Relaxed crystal structures

ZrTi3Ge2 (I4mm), relaxed in r2SCAN:
{"group": "I4mm", "cell": {"a": 3.784, "c": 14.553}, "sites": [["Zr", "2a", 0, 0, 0], ["Ti", "2a", 0, 0, 0.3554], ["Ti", "4b", 0, 0.5, 0.1812], ["Ge", "2a", 0, 0, 0.5453], ["Ge", "2a", 0, 0, 0.8134]]}

HfTi2C3 (P-3m1), relaxed in r2SCAN:
{"group": "P-3m1", "cell": {"a": 3.145, "c": 7.665}, "sites": [["Hf", "1a", 0, 0, 0], ["Ti", "2d", "1/3", "2/3", 0.6607], ["C", "2d", "1/3", "2/3", 0.178], ["C", "1b", 0, 0, 0.5]]}

Ti5Sn2C3 (R-3m), relaxed in r2SCAN:
{"group": "R-3m", "cell": {"a": 3.149, "c": 48.572}, "sites": [["Ti", "3a", 0, 0, 0], ["Ti", "6c", 0, 0, 0.1895], ["Ti", "6c", 0, 0, 0.2855], ["Sn", "6c", 0, 0, 0.0957], ["C", "3b", 0, 0, 0.5], ["C", "6c", 0, 0, 0.3596]]}
